Relaxed crystal structures

NbW4 (I4/m), relaxed in r2SCAN:
{"group": "I4/m", "cell": {"a": 7.142, "c": 3.186}, "sites": [["Nb", "2a", 0, 0, 0], ["W", "8h", 0.1973, 0.3995, 0]]}

VW3 (Fm-3m), relaxed in PBEsol:
{"group": "Fm-3m", "cell": {"a": 6.212}, "sites": [["V", "4a", 0, 0, 0], ["W", "4b", 0.5, 0.5, 0.5], ["W", "8c", 0.25, 0.25, 0.25]]}

TaNb2W8 (C2/m), relaxed in r2SCAN:
{"group": "C2/m", "cell": {"a": 16.319, "b": 3.194, "c": 7.16, "beta": 105.22}, "sites": [["Ta", "2a", 0, 0, 0], ["Nb", "4i", 0.2728, 0, 0.3607], ["W", "4i", 0.0891, 0, 0.4518], ["W", "4i", 0.1807, 0, 0.9104], ["W", "4i", 0.3638, 0, 0.8196], ["W", "4i", 0.4544, 0, 0.2766]]}

TaW8 (I4/mmm), relaxed in r2SCAN:
{"group": "I4/mmm", "cell": {"a": 9.546, "c": 3.183}, "sites": [["Ta", "2a", 0, 0, 0], ["W", "8h", 0.3313, 0.3313, 0], ["W", "8i", 0.3339, 0, 0]]}

NbW5 (Cmmm), relaxed in r2SCAN:
{"group": "Cmmm", "cell": {"a": 4.51, "b": 13.528, "c": 3.183}, "sites": [["Nb", "2a", 0, 0, 0], ["W", "2c", 0.5, 0, 0.5], ["W", "4i", 0, 0.3327, 0], ["W", "4j", 0, 0.1688, 0.5]]}
